Relaxed structures from a DFT study of the reaction CH3* + H* → CH4(g) (recombinative desorption) at two neighbouring top atoms (Ga-CH3 and Ga-H) on otherwise H-covered GaN(0001), strained by +3.0% in its plane

They can include metastable forms and reference structures, such as a clean host or a free molecule. Learned potentials proposed many of the starting structures, and made any amorphous part.

A slab (B3CF9Ga48H20N48), relaxed in r2SCAN+rVV10 with the first 45 atoms held:
129
Lattice="11.3353 0 0 -5.6676 9.8166 0 0 0 27.5" pbc="T T F"
F 3.201 1.156 6
F 8.734 2.194 6
F -0.599 3.195 6
F -2.467 4.428 6
F 3.067 5.466 6
F 5.068 6.467 6
F 3.201 7.7 6
F -2.601 8.738 6
F -0.599 9.739 6
B 3.778 0 6.457
B -1.889 3.272 6.457
B 3.778 6.544 6.457
H 9.446 0 6.987
H 0.945 1.636 6.987
H 6.612 1.636 6.987
H 3.778 3.272 6.987
H 0.945 4.908 6.987
H 6.612 4.908 6.987
H -1.889 6.544 6.987
H -4.723 8.181 6.987
H 0.945 8.181 6.987
N 3.778 0 7.997
N 9.446 0 7.997
N 0.945 1.636 7.997
N 6.612 1.636 7.997
N -1.889 3.272 7.997
N 3.778 3.272 7.997
N 0.945 4.908 7.997
N 6.612 4.908 7.997
N -1.889 6.544 7.997
N 3.778 6.544 7.997
N -4.723 8.181 7.997
N 0.945 8.181 7.997
Ga 1.889 0 8.622
Ga 7.557 0 8.622
Ga -0.945 1.636 8.622
Ga 4.723 1.636 8.622
Ga 1.889 3.272 8.622
Ga 7.557 3.272 8.622
Ga -0.945 4.908 8.622
Ga 4.723 4.908 8.622
Ga -3.778 6.544 8.622
Ga 1.889 6.544 8.622
Ga -0.945 8.181 8.622
Ga 4.723 8.181 8.622
N 1.884 0 10.568
N 7.557 0 10.554
N -0.941 1.632 10.568
N 4.725 1.641 10.568
N 1.89 3.272 10.555
N 7.551 3.272 10.568
N -0.942 4.913 10.568
N 4.726 4.904 10.568
N -3.779 6.544 10.554
N 1.884 6.544 10.568
N -0.942 8.176 10.568
N 4.725 8.185 10.567
Ga 3.779 0.001 11.177
Ga 9.446 0 11.178
Ga 0.945 1.637 11.18
Ga 6.611 1.636 11.18
Ga -1.889 3.272 11.175
Ga 3.778 3.272 11.182
Ga 0.945 4.908 11.18
Ga 6.612 4.909 11.179
Ga -1.889 6.545 11.178
Ga 3.779 6.544 11.177
Ga -4.723 8.181 11.179
Ga 0.945 8.18 11.179
N 3.779 0.001 13.143
N 9.442 0 13.115
N 0.947 1.64 13.117
N 6.613 1.633 13.117
N -1.89 3.272 13.14
N 3.775 3.272 13.12
N 0.947 4.905 13.117
N 6.614 4.912 13.116
N -1.893 6.545 13.115
N 3.779 6.544 13.143
N -4.721 8.178 13.116
N 0.946 8.183 13.116
Ga 1.86 0 13.725
Ga -0.93 1.61 13.722
Ga 4.738 1.663 13.73
Ga 7.526 3.272 13.723
Ga -0.93 4.935 13.722
Ga 4.739 4.881 13.73
Ga 1.859 6.544 13.725
Ga -0.929 8.154 13.724
Ga 4.738 8.207 13.724
Ga 1.89 3.272 13.778
Ga -3.778 6.545 13.769
Ga 1.889 9.815 13.769
N 1.88 0.001 15.683
N 4.731 1.642 15.688
N 10.392 1.627 15.678
N 1.886 3.272 15.69
N 7.546 3.272 15.68
N -0.944 4.917 15.678
N 4.732 4.903 15.686
N -3.777 6.547 15.68
N 1.88 6.543 15.683
N -0.939 8.171 15.681
N 4.729 8.19 15.681
N 1.891 9.813 15.68
Ga 3.78 0 15.919
Ga 9.444 3.272 15.914
Ga 3.78 6.545 15.917
Ga 9.419 -0.001 16.4
Ga 6.629 1.609 16.397
Ga 0.952 1.659 16.398
Ga 3.752 3.273 16.43
Ga 0.953 4.885 16.399
Ga 6.629 4.935 16.397
Ga -1.916 6.544 16.4
Ga -4.709 8.158 16.401
Ga 0.959 8.203 16.401
H 9.458 0 17.948
H 0.908 1.612 17.946
H 6.635 1.635 17.946
H 0.91 4.93 17.946
H 6.632 4.908 17.946
H -1.877 6.545 17.948
H -4.729 8.19 17.949
H 0.939 8.171 17.949
C 3.794 3.284 18.386
H 3.239 2.434 18.788
H 4.818 3.239 18.754
H 3.325 4.191 18.774

A slab (B3F9Ga48H16N48), relaxed in r2SCAN+rVV10 with the first 45 atoms held:
124
Lattice="11.3353 0 0 -5.6676 9.8166 0 0 0 27.5" pbc="T T F"
F 3.201 1.156 6
F 8.734 2.194 6
F -0.599 3.195 6
F -2.467 4.428 6
F 3.067 5.466 6
F 5.068 6.467 6
F 3.201 7.7 6
F -2.601 8.738 6
F -0.599 9.739 6
B 3.778 0 6.457
B -1.889 3.272 6.457
B 3.778 6.544 6.457
H 9.446 0 6.987
H 0.945 1.636 6.987
H 6.612 1.636 6.987
H 3.778 3.272 6.987
H 0.945 4.908 6.987
H 6.612 4.908 6.987
H -1.889 6.544 6.987
H -4.723 8.181 6.987
H 0.945 8.181 6.987
N 3.778 0 7.997
N 9.446 0 7.997
N 0.945 1.636 7.997
N 6.612 1.636 7.997
N -1.889 3.272 7.997
N 3.778 3.272 7.997
N 0.945 4.908 7.997
N 6.612 4.908 7.997
N -1.889 6.544 7.997
N 3.778 6.544 7.997
N -4.723 8.181 7.997
N 0.945 8.181 7.997
Ga 1.889 0 8.622
Ga 7.557 0 8.622
Ga -0.945 1.636 8.622
Ga 4.723 1.636 8.622
Ga 1.889 3.272 8.622
Ga 7.557 3.272 8.622
Ga -0.945 4.908 8.622
Ga 4.723 4.908 8.622
Ga -3.778 6.544 8.622
Ga 1.889 6.544 8.622
Ga -0.945 8.181 8.622
Ga 4.723 8.181 8.622
N 1.882 0 10.567
N 7.557 0.001 10.553
N -0.942 1.631 10.566
N 4.725 1.642 10.572
N 1.889 3.271 10.561
N 7.554 3.272 10.567
N -0.944 4.914 10.564
N 4.725 4.902 10.573
N -3.777 6.544 10.553
N 1.883 6.546 10.566
N -0.942 8.175 10.566
N 4.725 8.186 10.565
Ga 9.447 0.002 11.183
Ga 0.94 1.631 11.189
Ga 6.618 1.636 11.176
Ga -1.885 3.271 11.182
Ga 3.776 3.271 11.186
Ga 0.939 4.912 11.174
Ga 6.62 4.909 11.174
Ga -1.889 6.545 11.181
Ga 3.776 6.55 11.17
Ga -4.723 8.18 11.181
Ga 0.944 8.184 11.179
Ga -1.893 9.812 11.173
N 0.937 1.634 13.126
N 6.626 1.632 13.116
N -1.889 3.275 13.141
N 3.779 3.268 13.146
N 0.93 4.915 13.108
N 6.623 4.914 13.114
N -1.893 6.55 13.118
N 3.776 6.545 13.14
N 0.948 8.185 13.114
N 6.612 8.174 13.112
N -1.886 9.812 13.136
N 3.775 9.812 13.115
Ga 4.756 1.623 13.681
Ga 7.538 3.274 13.732
Ga -0.942 4.935 13.733
Ga 4.756 4.913 13.681
Ga 1.852 6.545 13.725
Ga -0.926 8.154 13.732
Ga 4.743 8.213 13.726
Ga 10.4 1.603 13.774
Ga 1.834 3.274 13.759
Ga -3.774 6.553 13.777
Ga -3.816 9.813 13.764
Ga 1.899 9.812 13.777
N 7.538 0.004 15.686
N 4.726 1.637 15.687
N 10.338 1.613 15.706
N 1.898 3.347 15.68
N 7.542 3.281 15.688
N -0.937 4.915 15.69
N 4.744 4.914 15.69
N 7.563 6.521 15.686
N 1.879 6.568 15.678
N -0.921 8.169 15.687
N 4.731 8.185 15.678
N -3.77 9.748 15.691
Ga -1.879 3.26 15.944
Ga 3.747 3.277 15.931
Ga 3.767 6.568 15.915
Ga -1.911 9.786 15.942
Ga 9.417 0.008 16.413
Ga 6.656 1.621 16.405
Ga 0.957 4.917 16.413
Ga 6.66 4.928 16.414
Ga -1.909 6.543 16.404
Ga -4.7 8.148 16.411
Ga 0.959 8.214 16.412
Ga 0.973 1.634 16.832
H 6.57 1.666 17.951
H 6.575 4.881 17.96
H 0.952 4.999 17.958
H -1.879 6.551 17.953
H 6.571 8.099 17.957
H 0.943 8.173 17.959
H 3.73 9.732 17.958
